Relaxed point defects in RhSnCuS4 (P4122)

Each is one defect in a periodic cell, named by the atoms that it adds and removes. Nearby atoms may have rearranged, and its site needn't be the most stable one. Unless it was free, the lattice is the bulk crystal's, which may come from another functional.

Cu in place of one S atom (Cu9Rh8S31Sn8, charge -2, atomic moments summing to 0.9 μB), loosely relaxed in r2SCAN+rVV10:
56
Lattice="7.1464 7.1464 0 -7.1464 7.1464 0 0 0 10.1094" pbc="T T T"
S -1.685 10.634 0.03
S 1.655 10.594 0.037
S 1.64 3.491 0.065
S 5.463 7.211 0.127
Sn -3.57 8.955 0.094
S -1.681 7.259 0.186
Cu 1.671 12.566 1.274
Cu 1.798 5.484 1.355
Cu 0.651 7.854 2.181
S -0.078 1.651 2.374
S 3.763 5.347 2.424
Sn -1.754 3.583 2.51
S -3.536 5.421 2.469
Rh 5.376 7.096 2.498
S 3.684 8.789 2.535
Sn -0.984 10.011 2.537
Rh -1.806 7.177 2.564
S -3.455 8.908 2.609
S -0.069 5.556 2.705
S -0.097 12.564 2.673
Cu 1.709 1.735 3.768
Cu 1.984 8.911 3.983
Sn 3.57 5.311 4.884
S 5.449 7.049 4.881
S -1.694 7.096 4.911
S 1.62 3.667 5.036
Sn -3.593 5.451 5.026
S 1.684 10.86 5.03
S -1.702 3.693 5.094
Rh -0.029 5.405 5.072
S -1.668 10.801 5.07
Rh -0.024 12.544 5.051
S -5.515 7.095 5.201
S 1.675 7.051 5.17
Cu -1.804 8.905 6.318
Cu 5.405 8.862 6.301
S 0.054 5.484 7.449
S 0.029 12.635 7.443
S 3.438 8.825 7.52
Sn 1.744 3.597 7.608
S -3.709 5.473 7.618
S 3.448 5.473 7.563
Rh -5.42 7.155 7.591
Rh 1.727 7.155 7.578
S -3.715 8.825 7.588
S 0.042 8.825 7.621
Sn 1.683 10.724 7.591
S 0.051 1.679 7.722
Cu 5.356 5.397 8.844
Cu -1.76 5.468 8.848
S -1.688 3.479 10.038
S -5.479 7.237 9.974
S 1.658 7.244 10.011
Rh -0.018 1.754 10.103
Rh -0.003 8.906 10.053
Sn 3.578 8.896 10.065

Cu in place of one Rh atom (Cu9Rh7S32Sn8, charge -2), relaxed in r2SCAN+rVV10:
56
Lattice="7.1464 7.1464 0 -7.1464 7.1464 0 0 0 10.1094" pbc="T T T"
Cu 0.008 1.777 0.023
Sn -3.644 8.858 0.02
S 1.735 3.52 0.069
S -1.668 7.231 0.139
S 1.692 10.587 0.054
S 5.437 7.155 0.161
Cu -5.358 5.4 1.253
Cu 1.803 5.459 1.256
S -0.051 8.817 2.379
S -0.047 1.653 2.454
Sn -1.653 3.547 2.455
S -3.424 5.452 2.489
S 3.702 5.477 2.512
Rh -1.734 7.144 2.522
Rh 5.404 7.133 2.543
Sn -1.737 10.721 2.492
S -3.463 8.817 2.587
S 3.715 8.827 2.559
S -0.036 5.491 2.663
S -0.055 12.614 2.67
Cu 1.756 8.873 3.776
Cu 1.712 1.757 3.852
S -1.668 7.081 4.904
S 5.477 7.065 4.909
S 1.683 3.705 5.049
Sn -3.574 5.398 5.03
S 1.674 10.82 5.026
S -1.681 3.708 5.056
Rh 0.002 5.409 5.052
Sn 3.576 5.396 5.076
S -1.671 10.82 5.076
Rh 0.002 12.534 5.054
S -5.474 7.066 5.198
S 1.671 7.08 5.201
Cu -1.705 1.757 6.253
Cu -1.755 8.875 6.328
S 0.038 5.492 7.442
S 0.058 12.613 7.437
S -3.714 8.827 7.547
S 3.467 8.816 7.517
S 3.424 5.449 7.616
S -3.7 5.48 7.596
Rh -5.404 7.133 7.564
Rh 1.737 7.144 7.582
Sn 1.741 10.721 7.611
S 0.045 1.653 7.661
Sn 1.651 3.543 7.651
S 0.054 8.817 7.724
Cu 5.361 5.4 8.85
Cu -1.799 5.458 8.851
S -5.437 7.16 9.946
S -1.734 3.519 10.036
S 1.673 7.229 9.964
S -1.686 10.585 10.047
Rh 0.005 8.898 10.106
Sn 3.647 8.857 10.084

Cu in place of one Rh atom (Cu9Rh7S32Sn8, charge -1, atomic moments summing to 0.8 μB), relaxed in r2SCAN+rVV10:
56
Lattice="7.1464 7.1464 0 -7.1464 7.1464 0 0 0 10.1094" pbc="T T T"
Cu 0.003 1.725 0.008
Sn -3.617 8.859 0.015
S 1.682 10.587 0.047
S 1.74 3.509 0.074
S -1.659 7.225 0.142
S 5.418 7.152 0.154
Cu -5.365 5.392 1.263
Cu 1.79 5.45 1.264
S -0.049 1.653 2.385
S -0.042 8.815 2.381
Sn -1.685 3.571 2.458
S -3.431 5.471 2.494
S 3.701 5.479 2.515
Rh 5.406 7.135 2.538
Rh -1.731 7.151 2.523
Sn -1.723 10.721 2.502
S -3.448 8.823 2.576
S 3.719 8.83 2.558
S -0.045 5.488 2.668
S -0.054 12.617 2.671
Cu 1.713 1.751 3.799
Cu 1.763 8.874 3.782
S -1.667 7.077 4.903
S 5.484 7.078 4.915
S 1.668 3.688 5.041
Sn -3.571 5.399 5.031
S 1.675 10.828 5.024
S -1.666 3.688 5.064
Rh 0.001 5.404 5.053
Sn 3.574 5.398 5.075
S -1.671 10.827 5.079
Rh 0.002 12.542 5.052
S -5.482 7.079 5.191
S 1.67 7.076 5.203
Cu -1.708 1.75 6.307
Cu -1.76 8.875 6.325
S 0.046 5.488 7.438
S 0.058 12.618 7.434
S -3.717 8.831 7.548
S 3.451 8.822 7.53
Sn 1.685 3.57 7.647
S -3.699 5.48 7.588
S 3.434 5.47 7.613
Rh -5.404 7.136 7.569
Rh 1.734 7.15 7.582
Sn 1.727 10.721 7.602
S 0.049 1.651 7.729
S 0.046 8.815 7.724
Cu 5.37 5.396 8.843
Cu -1.79 5.453 8.841
S -1.742 3.514 10.033
S -5.41 7.148 9.952
S 1.664 7.225 9.964
Rh 0.001 8.897 10.107
Sn 3.621 8.862 10.09
S -1.68 10.588 10.056

Cu in place of one Sn atom (Cu9Rh8S32Sn7, charge -3), relaxed in r2SCAN+rVV10:
56
Lattice="7.1464 7.1464 0 -7.1464 7.1464 0 0 0 10.1094" pbc="T T T"
Rh 0.022 1.74 0.013
Cu -3.583 8.783 0.017
S 1.668 10.598 0.039
S 1.753 3.403 0.086
S 5.489 7.218 0.148
S -1.738 7.262 0.124
Cu 1.673 5.374 1.188
Cu 1.668 12.596 1.199
S -0.038 1.664 2.395
S -0.078 8.81 2.355
Sn -1.819 10.687 2.387
Sn -1.711 3.589 2.501
S -3.477 5.471 2.467
S 3.656 5.498 2.473
Rh -1.761 7.145 2.497
Rh 5.4 7.152 2.527
S -3.474 8.814 2.453
S 3.693 8.836 2.576
S -0.066 5.492 2.661
S -0.102 12.594 2.652
Cu -5.322 8.907 3.782
Cu 1.711 8.882 3.771
S -1.671 7.103 4.895
S 5.473 7.074 4.908
Sn 3.574 5.367 5.047
Sn -3.572 5.456 5.048
S -1.673 10.821 5.019
S 1.677 10.847 5.01
Rh -0.005 12.548 5.038
S -1.676 3.7 5.084
S 1.675 3.675 5.078
Rh 0.004 5.401 5.058
S -5.474 7.102 5.202
S 1.674 7.071 5.189
Cu -1.709 1.739 6.328
Cu -1.825 8.908 6.318
S 0.106 5.446 7.445
S 0.068 12.638 7.434
S 3.455 8.837 7.522
S -3.671 5.469 7.629
S 3.494 5.498 7.624
Rh -5.383 7.146 7.599
Rh 1.749 7.15 7.57
Sn 1.711 10.734 7.592
S 0.08 1.664 7.741
Sn 1.826 3.538 7.71
S -3.667 8.811 7.654
S 0.04 8.808 7.701
Cu -1.667 5.456 8.897
Cu -1.669 12.522 8.912
S 1.661 7.216 9.949
S -5.408 7.259 9.972
S -1.748 10.551 10.013
S -1.666 3.453 10.055
Rh -0.018 8.885 10.082
Sn 3.575 8.879 10.103

Cu in place of one Sn atom (Cu9Rh8S32Sn7, charge -2, atomic moments summing to 0.8 μB), loosely relaxed in r2SCAN+rVV10:
56
Lattice="7.1464 7.1464 0 -7.1464 7.1464 0 0 0 10.1094" pbc="T T T"
Rh 0.041 1.745 0.012
S 1.661 10.602 0.045
S 1.785 3.389 0.057
S -1.791 7.29 0.121
S 5.499 7.218 0.152
Cu 1.706 5.371 1.187
Cu -5.44 5.473 1.213
S -0.042 1.66 2.393
S -0.083 8.811 2.357
Sn -1.817 10.683 2.448
Sn -1.709 3.578 2.505
S -3.462 5.462 2.475
S 3.664 5.494 2.477
Rh -1.768 7.147 2.493
Rh 5.404 7.144 2.531
S -3.477 8.815 2.517
S -0.062 5.483 2.649
S 3.697 8.83 2.567
S -0.09 12.597 2.658
Cu -5.357 8.877 3.796
Cu 1.716 8.884 3.766
S -1.66 7.08 4.884
S 5.474 7.077 4.912
S 1.674 3.681 5.047
Sn -3.572 5.44 5.048
Sn 3.575 5.379 5.048
S 1.675 10.842 5.015
Rh -0.011 12.543 5.047
S -1.673 3.696 5.082
Rh 0.013 5.397 5.05
S -1.672 10.825 5.054
S -5.485 7.079 5.214
S 1.675 7.076 5.186
Cu -1.713 1.74 6.333
Cu -1.788 8.877 6.309
S 0.092 5.451 7.44
S 0.066 12.629 7.448
S 3.451 8.83 7.531
Sn 1.819 3.537 7.65
S -3.685 5.462 7.619
S 3.485 5.493 7.618
Rh -5.377 7.149 7.604
Rh 1.745 7.142 7.567
S -3.668 8.815 7.584
Sn 1.711 10.724 7.592
S 0.084 1.666 7.742
S 0.046 8.806 7.707
Cu -1.708 5.474 8.878
Cu -1.702 12.515 8.906
S 1.65 7.22 9.944
S -5.355 7.29 9.976
S -1.784 10.536 10.041
S -1.66 3.458 10.053
Cu -3.573 8.892 10.108
Rh -0.041 8.891 10.088
Sn 3.575 8.877 10.103

Rh in place of one S atom (Cu8Rh9S31Sn8, charge +1), loosely relaxed in r2SCAN+rVV10:
56
Lattice="7.1464 7.1464 0 -7.1464 7.1464 0 0 0 10.1094" pbc="T T T"
S 1.689 10.598 0.009
S 1.661 3.455 0.107
S -1.57 7.166 0.078
S 5.481 7.203 0.12
Sn -3.592 8.848 0.301
Cu 1.729 5.431 1.263
Cu 1.678 12.541 1.253
S -0.007 8.778 2.31
S -0.09 1.652 2.353
S -3.474 5.528 2.427
Rh -1.682 7.125 2.356
Sn -1.778 3.585 2.477
S 3.68 5.483 2.479
Rh 5.396 7.135 2.5
S 3.692 8.815 2.522
Sn -1.769 10.642 2.526
S -0.038 5.449 2.692
S -0.109 12.576 2.668
Rh -3.498 8.766 2.938
Cu 1.747 8.883 3.76
Cu 1.315 1.779 4.054
S -1.685 7.139 4.825
S 5.506 7.107 4.889
S -1.662 3.712 5.045
S 1.702 3.71 5.041
Sn -3.546 5.424 5.013
Rh 0.018 5.414 5.021
Sn 3.623 5.444 5.038
S 1.691 10.858 4.984
Rh 0.006 12.557 5.047
S -1.665 10.847 5.131
S -5.47 7.079 5.217
S 1.683 7.082 5.172
Cu -1.699 1.768 6.315
Cu -1.781 8.872 6.352
S 0.098 5.476 7.402
S 0.081 12.63 7.426
Rh 1.763 7.142 7.54
S 3.465 8.826 7.5
Sn 1.8 3.565 7.639
S -3.677 5.474 7.58
S 3.479 5.478 7.606
Rh -5.375 7.159 7.6
Sn 1.738 10.722 7.551
S 0.091 1.679 7.728
S -3.663 8.796 7.681
S 0.079 8.803 7.677
Cu -1.717 5.402 8.78
Cu -1.713 12.522 8.844
S 1.704 7.198 9.911
S -1.674 3.462 10.029
S -5.499 7.197 9.962
S -1.666 10.56 10.042
Rh 0.006 1.749 10.096
Rh 0.021 8.872 10.059
Sn 3.586 8.877 10.057

Rh in place of one S atom (Cu8Rh9S31Sn8, charge +3), loosely relaxed in r2SCAN+rVV10:
56
Lattice="7.1464 7.1464 0 -7.1464 7.1464 0 0 0 10.1094" pbc="T T T"
S 5.383 7.205 0.098
S 1.595 7.349 0.057
Rh -0.071 8.943 0.101
S 1.645 10.639 0.106
S -1.685 7.252 0.161
Cu 1.597 5.098 1.13
Cu -5.442 5.482 1.274
S -0.136 1.62 2.321
Rh 1.765 7.248 2.366
Sn -1.714 3.635 2.495
S -3.409 5.58 2.474
S 3.457 5.672 2.486
Rh 5.316 7.086 2.472
Rh -1.748 7.262 2.494
S 3.604 8.759 2.502
S -3.483 8.936 2.542
Sn -1.175 10.165 2.469
S -0.115 12.543 2.644
S -0.042 5.676 2.697
Cu 1.661 1.725 3.712
Cu 2.105 8.94 4.271
S 5.427 7.031 4.842
S -1.642 7.181 4.905
S -1.7 3.731 5.043
S 1.612 3.689 4.966
S -1.6 10.775 5.003
Rh -0.03 12.546 5.006
Sn 3.615 5.273 5.067
Rh -0.017 5.449 5.064
Sn -3.561 5.533 5.083
S 1.702 10.931 5.057
S -5.536 7.111 5.172
S 1.695 7.024 5.274
Cu 5.366 8.866 6.234
Cu -1.722 8.931 6.391
S 0.038 5.473 7.446
S 0.012 12.651 7.398
Sn 1.665 3.523 7.503
S -3.724 8.822 7.524
S 3.404 8.842 7.477
S 3.394 5.44 7.618
S -3.713 5.511 7.642
Rh 1.715 7.131 7.595
Rh -5.451 7.159 7.553
Sn 1.682 10.787 7.639
S -0.017 1.644 7.676
S 0.05 8.81 7.827
Cu 5.366 5.416 8.797
Cu -1.758 5.462 8.843
S -5.529 7.218 9.927
Sn 3.605 8.981 9.965
Rh -0.071 1.716 10.069
S 1.585 3.351 10.056
S -1.661 3.494 10.052
Sn -3.609 8.888 10.097
S -1.775 10.667 10.097

Rh in place of one S atom (Cu8Rh9S31Sn8, charge -1), relaxed in r2SCAN+rVV10:
56
Lattice="7.1464 7.1464 0 -7.1464 7.1464 0 0 0 10.1094" pbc="T T T"
S 1.673 3.474 0.049
Sn 3.587 8.879 0
S 1.699 10.612 0.047
S -1.628 7.22 0.138
S 5.49 7.205 0.14
Sn -3.583 8.853 0.355
Cu 1.78 5.426 1.266
Cu 1.68 12.572 1.294
S -0.077 1.666 2.371
S 0.003 8.811 2.375
Sn -1.727 3.621 2.496
S 3.708 5.489 2.493
S -3.454 5.556 2.486
Rh -1.667 7.134 2.511
Rh 5.42 7.141 2.522
S 3.726 8.836 2.564
Sn -1.827 10.577 2.561
S 0.004 5.428 2.678
S -0.117 12.556 2.69
Rh -3.573 8.796 2.875
Cu 1.779 8.874 3.79
Cu 1.317 1.781 4.071
S -1.649 7.118 4.88
S 5.522 7.097 4.908
Sn 3.631 5.428 5.042
S 1.712 10.848 5.024
S -1.639 3.701 5.084
S 1.705 3.717 5.052
Sn -3.519 5.422 5.057
Rh 0.039 5.404 5.056
Rh 0.028 12.552 5.067
S -5.451 7.086 5.227
S 1.703 7.081 5.206
S -1.645 10.854 5.161
Cu -1.701 1.757 6.328
Cu -1.782 8.877 6.354
S 0.11 5.473 7.434
S 3.476 8.833 7.542
S 0.091 12.631 7.451
Sn 1.819 3.56 7.641
S -3.658 5.482 7.627
S 3.491 5.492 7.62
Rh -5.371 7.153 7.607
Rh 1.769 7.15 7.58
Sn 1.745 10.725 7.594
S 0.091 1.677 7.734
S -3.66 8.811 7.674
S 0.075 8.813 7.721
Cu -1.682 5.44 8.832
Cu -1.708 12.526 8.852
S -1.672 3.467 10.048
S -5.485 7.21 9.974
S 1.689 7.217 9.961
Rh 0.006 1.754 10.101
Rh 0.027 8.9 10.104
S -1.67 10.59 10.076

Rh in place of one S atom (Cu8Rh9S31Sn8, charge -3), loosely relaxed in r2SCAN+rVV10:
56
Lattice="7.1464 7.1464 0 -7.1464 7.1464 0 0 0 10.1094" pbc="T T T"
S 1.607 3.497 0.039
S 1.648 10.647 0.026
S 5.453 7.194 0.104
Sn -3.569 9.001 0.12
S -1.711 10.674 0.051
S -1.697 7.287 0.168
Cu 1.767 5.428 1.275
Cu 1.666 12.623 1.287
Rh 0.885 7.792 2.197
S -0.077 1.583 2.365
S 3.734 5.312 2.375
Sn -1.775 3.547 2.535
S -3.546 5.514 2.492
Rh 5.332 7.049 2.47
S 3.543 8.701 2.521
Rh -1.803 7.195 2.558
S -3.433 8.96 2.607
Sn -0.731 9.841 2.561
S -0.061 5.628 2.714
S -0.107 12.48 2.659
Cu -5.421 8.838 3.732
Cu 1.949 8.988 4.122
Sn 3.545 5.287 4.825
S 5.412 7.033 4.856
S -1.684 7.12 4.918
S 1.596 3.644 5.004
Sn -3.584 5.483 5.038
S -1.631 10.769 4.991
Rh -0.037 12.544 5.042
Rh -0.034 5.408 5.071
S 1.69 10.916 5.07
S -1.724 3.712 5.165
S 1.679 7.037 5.187
S -5.527 7.106 5.212
Cu 5.386 8.843 6.299
Cu -1.777 8.938 6.318
S 0.019 12.649 7.435
S 0.058 5.488 7.458
S 3.446 5.46 7.532
S 3.425 8.835 7.509
Sn 1.734 3.596 7.577
S -3.696 5.516 7.636
Rh 1.739 7.142 7.56
Rh -5.421 7.178 7.596
S -3.707 8.848 7.593
S 0.056 8.837 7.643
Sn 1.701 10.766 7.612
S 0.04 1.683 7.71
Cu 5.34 5.383 8.821
Cu -1.745 5.487 8.85
S -1.703 3.489 9.997
S -5.476 7.264 9.973
S 1.626 7.306 10.024
Rh -0.033 8.957 10.024
Rh -0.029 1.749 10.091
Sn 3.587 8.916 10.054

Rh in place of one S atom (Cu8Rh9S31Sn8, charge +2, atomic moments summing to 0.9 μB), relaxed in r2SCAN+rVV10:
56
Lattice="7.1464 7.1464 0 -7.1464 7.1464 0 0 0 10.1094" pbc="T T T"
S -1.759 10.664 0.001
S 5.398 7.196 0.107
Rh -0.053 8.922 0.088
S 1.651 10.63 0.101
S -1.677 7.244 0.16
Cu 1.593 5.112 1.108
Cu -5.442 5.478 1.276
S -0.121 1.615 2.328
Rh 1.742 7.249 2.385
Sn -1.731 3.612 2.505
S -3.416 5.579 2.478
S 3.445 5.676 2.477
Rh 5.32 7.094 2.482
Rh -1.743 7.25 2.496
S 3.62 8.789 2.511
S -3.475 8.937 2.542
Sn -1.146 10.143 2.474
S -0.116 12.543 2.65
S -0.053 5.638 2.699
Cu 1.671 1.73 3.718
Cu 2.094 8.967 4.249
S 5.426 7.044 4.851
S -1.65 7.173 4.904
S 1.608 3.689 4.966
Sn 3.586 5.309 5.036
S -1.616 10.79 4.997
Rh -0.033 12.555 5.013
S -1.709 3.729 5.059
Rh -0.035 5.438 5.064
Sn -3.568 5.527 5.083
S 1.693 10.938 5.063
S 1.671 7.04 5.248
S -5.534 7.115 5.179
Cu 5.368 8.871 6.249
Cu -1.729 8.939 6.376
S 0.035 5.482 7.444
S 0.013 12.651 7.404
Sn 1.672 3.541 7.505
S -3.723 8.828 7.527
S 3.405 8.845 7.487
S 3.402 5.45 7.602
S -3.715 5.509 7.644
Rh 1.708 7.144 7.606
Rh -5.448 7.16 7.56
Sn 1.683 10.782 7.641
S -0.008 1.651 7.683
S 0.044 8.815 7.821
Cu 5.361 5.419 8.795
Cu -1.759 5.452 8.846
S -5.518 7.221 9.934
S 1.593 3.352 10.049
Sn 3.601 8.95 9.983
Rh -0.065 1.715 10.074
S -1.671 3.484 10.052
S 1.627 7.301 10.101
Sn -3.593 8.897 10.101

Rh in place of one S atom (Cu8Rh9S31Sn8, charge -4, atomic moments summing to 0.9 μB), loosely relaxed in r2SCAN+rVV10:
56
Lattice="7.1464 7.1464 0 -7.1464 7.1464 0 0 0 10.1094" pbc="T T T"
S 1.597 3.487 0.019
S 5.454 7.178 0.081
Sn -3.547 9.036 0.141
S 1.668 10.687 0.057
S -1.675 7.318 0.188
Cu 1.809 5.326 1.274
Cu -5.493 5.548 1.332
Rh 1.126 7.643 2.217
S -0.102 1.585 2.358
S 3.773 5.252 2.359
S -3.547 5.564 2.496
Rh 5.321 7.036 2.451
S 3.38 8.582 2.484
Sn -1.87 3.507 2.562
Rh -1.755 7.253 2.57
S -3.443 8.965 2.624
Sn -0.489 9.71 2.633
S -0.086 5.548 2.687
S -0.135 12.46 2.65
Cu -5.435 8.796 3.699
Cu 1.798 9.064 4.133
Sn 3.543 5.287 4.799
S 5.403 7.048 4.843
S -1.668 7.148 4.926
S 1.585 3.645 4.99
Sn -3.571 5.515 5.034
S -1.645 10.786 4.981
Rh -0.044 12.556 5.035
Rh -0.043 5.412 5.062
S 1.69 10.962 5.112
S -1.738 3.727 5.213
S 1.667 7.045 5.162
S -5.53 7.114 5.213
Cu 5.385 8.845 6.312
Cu -1.776 8.979 6.324
S 0.054 5.495 7.449
S 0.02 12.664 7.428
S 3.425 5.474 7.503
S 3.411 8.841 7.504
Sn 1.737 3.598 7.553
S -3.694 5.535 7.642
Rh 1.726 7.149 7.554
Rh -5.423 7.185 7.597
S -3.711 8.854 7.596
S 0.059 8.854 7.648
Sn 1.694 10.778 7.647
S 0.039 1.689 7.706
Cu 5.323 5.375 8.758
Cu -1.741 5.509 8.856
S -1.723 3.489 9.996
S -5.472 7.285 9.974
S 1.637 7.274 10.009
Sn 3.586 8.903 10.041
Rh -0.04 1.753 10.086
Rh -0.021 8.999 10.108
S -1.716 10.703 10.106

Rh in place of one Cu atom (Cu7Rh9S32Sn8, charge +2, atomic moments summing to 1.7 μB), loosely relaxed in r2SCAN+rVV10:
56
Lattice="7.1464 7.1464 0 -7.1464 7.1464 0 0 0 10.1094" pbc="T T T"
Rh 0.03 1.71 0.004
Rh 0.012 8.878 0.008
S 1.698 3.42 0.081
S -1.651 7.2 0.149
S 5.491 7.188 0.143
S 1.689 10.582 0.053
Cu 1.741 5.402 1.274
Cu 1.73 12.544 1.252
S -0.066 1.612 2.368
S -0.058 8.797 2.381
Sn -1.784 3.593 2.491
S -3.471 5.485 2.492
S 3.693 5.466 2.497
Rh -1.747 7.131 2.533
Rh 5.407 7.139 2.526
S -3.438 8.807 2.546
Sn -1.697 10.733 2.523
S 3.695 8.812 2.556
S -0.063 5.459 2.672
S -0.058 12.629 2.668
Rh 1.729 1.751 3.802
Cu 1.729 8.901 3.794
S -1.668 7.08 4.901
S 5.489 7.103 4.9
Rh -0.004 5.398 5.04
S 1.678 10.852 5.023
Rh -0.002 12.574 5.041
S -1.641 3.675 5.066
S 1.694 3.713 5.053
Sn -3.533 5.363 5.066
Sn 3.609 5.453 5.066
S -1.667 10.847 5.092
S -5.502 7.073 5.204
S 1.661 7.087 5.201
Cu -1.736 1.747 6.331
Cu -1.733 8.886 6.312
S 0.056 5.489 7.427
S 0.052 12.641 7.424
S -3.714 8.844 7.509
S 3.439 8.831 7.532
S -3.702 5.486 7.616
S 3.445 5.487 7.625
Rh -5.428 7.18 7.56
Rh 1.732 7.156 7.573
Sn 1.712 10.731 7.602
S 0.05 1.683 7.734
Sn 1.722 3.61 7.662
S 0.049 8.814 7.732
Cu -1.748 5.409 8.84
Cu -1.745 12.547 8.841
S -5.468 7.189 9.945
S 1.673 7.195 9.956
Sn -3.54 8.85 10.045
S -1.659 3.437 10.059
Sn 3.584 8.853 10.09
S -1.663 10.579 10.069

Rh in place of one Cu atom (Cu7Rh9S32Sn8, charge +3, atomic moments summing to 0.8 μB), loosely relaxed in r2SCAN+rVV10:
56
Lattice="7.1464 7.1464 0 -7.1464 7.1464 0 0 0 10.1094" pbc="T T T"
Rh 0.05 1.707 0.012
Rh 0.01 8.876 0.005
S 1.707 3.421 0.083
S -1.65 7.202 0.149
S 1.692 10.578 0.059
S 5.508 7.19 0.158
Cu 1.731 12.548 1.247
Cu 1.751 5.406 1.271
S -0.049 1.634 2.386
S -0.06 8.797 2.376
Sn -1.792 3.606 2.485
S -3.478 5.488 2.492
S 3.705 5.474 2.491
Rh -1.764 7.138 2.535
S -3.451 8.784 2.546
Sn -1.681 10.743 2.515
Rh 5.427 7.15 2.553
S 3.704 8.814 2.564
S -0.063 5.467 2.666
S -0.047 12.634 2.681
Rh 1.745 1.757 3.796
Cu 1.725 8.9 3.799
S -1.674 7.085 4.9
S 5.495 7.094 4.91
S 1.644 3.698 5.029
Rh -0.013 5.389 5.03
S 1.676 10.847 5.027
Rh -0.002 12.573 5.05
S -1.651 3.669 5.065
Sn -3.535 5.359 5.07
Sn 3.601 5.456 5.058
S -1.671 10.853 5.087
S -5.494 7.082 5.198
S 1.652 7.08 5.199
Cu -1.724 8.897 6.306
Cu 5.4 8.885 6.338
S 0.05 5.486 7.422
S 0.052 12.638 7.435
S 3.436 8.819 7.535
S -3.722 8.851 7.489
S -3.699 5.492 7.618
S 3.433 5.481 7.62
Rh 1.729 7.147 7.567
Rh -5.427 7.18 7.557
Sn 1.72 10.729 7.609
S 0.043 1.671 7.74
Sn 1.708 3.607 7.667
S 0.05 8.812 7.732
Cu -1.748 5.407 8.845
Cu 5.39 5.409 8.848
S -5.459 7.187 9.945
S 1.671 7.194 9.951
Sn -3.53 8.854 10.016
S -1.65 3.429 10.06
Sn 3.587 8.846 10.097
S -1.66 10.577 10.064

Rh in place of one Cu atom (Cu7Rh9S32Sn8, charge +1, atomic moments summing to 2.6 μB), loosely relaxed in r2SCAN+rVV10:
56
Lattice="7.1464 7.1464 0 -7.1464 7.1464 0 0 0 10.1094" pbc="T T T"
Rh 0.004 8.883 0.002
S 1.684 3.438 0.064
S -1.66 7.205 0.146
S 5.484 7.199 0.14
S 1.681 10.589 0.052
Cu -5.407 5.407 1.26
Cu 1.746 5.409 1.273
S -0.085 1.655 2.354
S -0.055 8.804 2.381
Sn -1.768 3.596 2.495
S -3.466 5.485 2.496
S 3.697 5.464 2.491
Rh -1.742 7.139 2.531
Rh 5.41 7.14 2.525
S -3.42 8.815 2.536
Sn -1.689 10.739 2.518
S 3.699 8.816 2.559
S -0.06 5.468 2.672
S -0.05 12.634 2.677
Rh 1.747 1.753 3.79
Cu 1.738 8.894 3.789
S -1.674 7.084 4.904
S 5.501 7.095 4.9
S 1.68 3.732 5.043
Rh -0.002 5.408 5.045
S 1.675 10.838 5.029
S -1.65 3.678 5.069
Sn -3.543 5.37 5.07
Sn 3.603 5.457 5.06
S -1.679 10.842 5.087
Rh -0.001 12.55 5.056
S -5.476 7.044 5.22
S 1.664 7.088 5.2
Cu -1.74 1.74 6.327
Cu -1.739 8.888 6.316
S 0.059 5.485 7.429
S 0.058 12.621 7.436
S -3.711 8.826 7.516
S 3.447 8.82 7.538
Sn 1.718 3.587 7.634
S -3.696 5.467 7.627
S 3.444 5.476 7.621
Rh -5.413 7.144 7.583
Rh 1.736 7.148 7.577
Sn 1.72 10.713 7.599
S 0.057 1.663 7.72
S 0.05 8.808 7.728
Cu -1.743 5.41 8.84
Cu 5.398 5.404 8.84
S -5.477 7.203 9.962
S 1.667 7.201 9.958
Rh 0.009 1.732 10.097
S -1.674 3.444 10.054
Sn -3.557 8.863 10.056
Sn 3.574 8.861 10.101
S -1.669 10.585 10.065

Rh in place of one Sn atom (Cu8Rh9S32Sn7, charge -1), loosely relaxed in r2SCAN+rVV10:
56
Lattice="7.1464 7.1464 0 -7.1464 7.1464 0 0 0 10.1094" pbc="T T T"
S 1.784 3.365 0.052
S 5.492 7.205 0.141
S -1.792 7.3 0.114
S 1.663 10.606 0.054
Cu 1.729 5.367 1.222
Cu -5.41 5.475 1.245
S -0.056 1.661 2.371
S -3.479 8.816 2.388
S -0.076 8.807 2.369
Sn -1.716 3.578 2.5
S -3.46 5.467 2.479
S 3.675 5.489 2.483
Rh 5.404 7.147 2.523
Rh -1.771 7.152 2.493
Sn -1.766 10.706 2.48
S 3.698 8.827 2.562
S -0.068 5.481 2.659
S -0.079 12.617 2.663
Cu -5.369 8.867 3.724
Cu 1.728 8.879 3.771
S -1.674 7.087 4.902
S 5.48 7.081 4.904
S 1.686 3.67 5.022
Rh 0.004 5.401 5.05
Sn 3.574 5.403 5.048
S 1.674 10.836 5.019
Rh -0.003 12.547 5.047
S -1.674 3.691 5.079
Sn -3.573 5.42 5.051
S -1.684 10.819 5.076
S -5.471 7.088 5.196
S 1.668 7.08 5.195
Cu -1.729 1.735 6.328
Cu -1.776 8.862 6.375
S 0.079 5.469 7.435
S 0.075 12.627 7.436
S 3.449 8.825 7.537
Sn 1.766 3.557 7.619
S -3.686 5.467 7.623
S 3.471 5.485 7.613
Rh 1.744 7.144 7.575
Rh -5.372 7.156 7.604
Sn 1.719 10.724 7.599
S 0.076 1.66 7.729
S -3.662 8.816 7.712
S 0.058 8.806 7.727
Cu -1.734 5.473 8.856
Cu -1.725 12.51 8.861
S -1.66 3.46 10.047
S 1.655 7.209 9.955
S -5.351 7.299 9.984
S -1.784 10.515 10.047
Rh 0.036 1.738 10.107
Rh -3.572 8.905 10.104
Rh -0.036 8.889 10.099
Sn 3.575 8.875 10.104
